Relaxed surfaces of SiC (P63mc)

Miller indices refer to the conventional cell with roughly a = 3.1 Å, c = 20.1 Å. A slab's termination, or an adsorbate's site, needn't be the most stable one. Unless it was free, the lattice is the bulk crystal's, which may come from another functional.

A (11-22) slab (56 C and 56 Si atoms), relaxed in r2SCAN with the first 42 atoms held:
112
Lattice="5.333 0 0 0 20.3707 0 0 0 24.3727" pbc="T T F"
C 1.778 3.888 10.284
C 0.889 14.074 10.284
Si 3.555 4.513 10.379
Si 4.444 14.698 10.379
C 3.555 6.384 10.665
C 4.444 16.57 10.665
Si 1.778 7.003 10.76
Si 0.889 17.188 10.76
C 1.778 8.869 11.045
C 0.889 19.054 11.045
Si 0 9.489 11.14
Si 2.666 19.674 11.14
C 2.666 1.17 11.425
C 0 11.356 11.425
Si 4.444 1.79 11.52
Si 3.555 11.975 11.52
C 4.444 3.656 11.805
C 3.555 13.841 11.805
Si 0.889 4.28 11.901
Si 1.778 14.466 11.901
C 0.889 6.152 12.187
C 1.778 16.337 12.187
Si 4.444 6.77 12.282
Si 3.555 16.955 12.282
C 4.444 8.636 12.567
C 3.555 18.821 12.567
Si 2.666 9.256 12.662
Si 0 19.442 12.662
C 0 0.937 12.947
C 2.666 11.123 12.947
Si 1.778 1.557 13.042
Si 0.889 11.743 13.042
C 1.778 3.423 13.327
C 0.889 13.608 13.327
Si 3.555 4.048 13.423
Si 4.444 14.233 13.423
C 3.555 5.919 13.709
C 4.444 16.104 13.709
Si 1.778 6.537 13.804
Si 0.889 16.723 13.804
C 1.778 8.403 14.089
C 0.889 18.589 14.089
C 0.022 1.85 6.867
Si 1.59 2.556 7.194
C 1.8 4.322 7.199
Si 1.283 12.678 7.228
C 0.919 14.427 7.252
Si 3.373 5.034 7.573
Si 4.682 15.191 7.581
C 3.52 6.788 7.666
C 4.521 16.941 7.675
Si 1.945 7.542 7.948
C 1.754 9.314 7.992
Si 0.742 17.735 7.956
C 0.927 19.502 8.007
Si 0.151 9.959 8.334
C 5.265 11.77 8.25
Si 2.516 20.186 8.339
C 2.694 1.613 8.359
Si 4.479 2.22 8.398
Si 3.451 12.449 8.444
C 4.462 4.101 8.731
C 3.559 14.292 8.741
Si 0.9 4.729 8.777
Si 1.79 14.934 8.793
C 0.869 6.598 9.111
C 1.818 16.79 9.116
Si 4.439 7.21 9.203
Si 3.575 17.407 9.199
C 4.406 9.082 9.508
C 3.595 19.271 9.489
Si 2.642 9.723 9.582
Si 0.019 19.935 9.592
C 5.329 1.405 9.898
C 2.65 11.578 9.904
Si 1.763 2.034 10.032
Si 0.872 12.22 10.013
Si 5.332 9.001 14.17
Si 2.649 19.227 14.156
C 2.675 0.694 14.432
C 0.042 10.878 14.4
Si 4.434 1.316 14.606
Si 3.595 11.501 14.579
C 4.462 3.186 14.871
C 3.544 13.36 14.884
Si 0.919 3.743 15.045
Si 1.77 13.97 15.016
C 0.87 5.636 15.253
C 1.806 15.851 15.255
Si 4.436 6.23 15.351
Si 3.547 16.525 15.374
C 4.381 8.052 15.545
C 3.549 18.385 15.625
Si 2.644 8.736 15.782
Si 5.289 19.044 15.766
C 0.01 0.468 15.91
Si 1.712 1.055 16.064
C 3.266 10.467 16.137
Si 0.53 11.385 16.163
Si 3.348 3.709 16.274
Si 4.648 13.95 16.28
C 1.817 2.844 16.399
C 0.881 13.109 16.383
Si 0.759 16.486 16.647
C 3.457 5.428 16.684
Si 1.877 6.266 16.674
C 4.519 15.649 16.676
Si 2.41 19.175 16.888
Si 5.308 8.737 16.958
C 4.452 10.437 16.964
C 1.616 7.99 17.14
C 0.946 18.186 17.082

A (11-22) slab (56 C and 56 Si atoms), relaxed in r2SCAN with the first 44 atoms held:
112
Lattice="5.333 0 0 0 20.3707 0 0 0 24.0873" pbc="T T F"
Si 1.778 2.023 9.998
Si 0.889 12.208 9.998
C 1.778 3.888 10.284
C 0.889 14.074 10.284
Si 3.555 4.513 10.379
Si 4.444 14.698 10.379
C 3.555 6.384 10.665
C 4.444 16.57 10.665
Si 1.778 7.003 10.76
Si 0.889 17.188 10.76
C 1.778 8.869 11.045
C 0.889 19.054 11.045
Si 0 9.489 11.14
Si 2.666 19.674 11.14
C 2.666 1.17 11.425
C 0 11.356 11.425
Si 4.444 1.79 11.52
Si 3.555 11.975 11.52
C 4.444 3.656 11.805
C 3.555 13.841 11.805
Si 0.889 4.28 11.901
Si 1.778 14.466 11.901
C 0.889 6.152 12.187
C 1.778 16.337 12.187
Si 4.444 6.77 12.282
Si 3.555 16.955 12.282
C 4.444 8.636 12.567
C 3.555 18.821 12.567
Si 2.666 9.256 12.662
Si 0 19.442 12.662
C 0 0.937 12.947
C 2.666 11.123 12.947
Si 1.778 1.557 13.042
Si 0.889 11.743 13.042
C 1.778 3.423 13.327
C 0.889 13.608 13.327
Si 3.555 4.048 13.423
Si 4.444 14.233 13.423
C 3.555 5.919 13.709
C 4.444 16.104 13.709
Si 1.778 6.537 13.804
Si 0.889 16.723 13.804
C 1.778 8.403 14.089
C 0.889 18.589 14.089
C 0.04 1.814 6.872
C 2.627 11.999 6.872
Si 1.601 2.548 7.185
C 1.8 4.313 7.196
Si 1.065 12.733 7.185
C 0.866 14.498 7.196
Si 3.373 5.029 7.57
Si 4.627 15.214 7.57
C 3.518 6.782 7.662
C 4.482 16.967 7.662
Si 1.946 7.538 7.941
Si 0.72 17.723 7.941
C 1.749 9.315 8.005
C 0.918 19.501 8.005
C 2.707 1.6 8.34
Si 0.153 9.988 8.338
C 5.292 11.785 8.34
Si 2.513 20.173 8.338
Si 4.488 2.212 8.398
Si 3.511 12.397 8.398
C 4.464 4.094 8.725
C 3.535 14.28 8.725
Si 0.902 4.727 8.775
Si 1.765 14.913 8.775
C 0.868 6.599 9.105
C 1.798 16.784 9.105
Si 4.438 7.213 9.201
Si 3.561 17.399 9.201
C 4.41 9.083 9.492
C 3.589 19.268 9.492
Si 2.652 9.745 9.596
Si 0.014 19.93 9.596
C 0.002 1.402 9.895
C 2.665 11.587 9.895
Si 0.015 9.033 14.158
Si 2.652 19.218 14.158
C 2.678 0.69 14.429
C 5.321 10.875 14.429
Si 4.434 1.317 14.6
Si 3.565 11.502 14.6
C 4.467 3.182 14.865
C 3.532 13.367 14.865
Si 0.914 3.757 15.043
Si 1.752 13.942 15.043
C 0.869 5.655 15.26
C 1.797 15.84 15.26
Si 4.453 6.312 15.381
Si 3.547 16.498 15.381
C 4.45 8.186 15.627
C 3.549 18.371 15.627
Si 2.711 8.842 15.767
Si 5.289 19.027 15.767
C 0.024 0.46 15.89
C 2.643 10.645 15.89
Si 1.727 1.049 16.062
Si 0.939 11.234 16.062
Si 3.363 3.717 16.261
Si 4.637 13.902 16.261
C 1.83 2.846 16.384
C 0.836 13.031 16.384
C 3.481 5.428 16.677
Si 1.918 6.272 16.65
C 4.519 15.613 16.677
Si 0.749 16.457 16.65
Si 0.259 8.965 16.89
Si 2.407 19.15 16.89
C 1.726 7.984 17.079
C 0.941 18.17 17.079
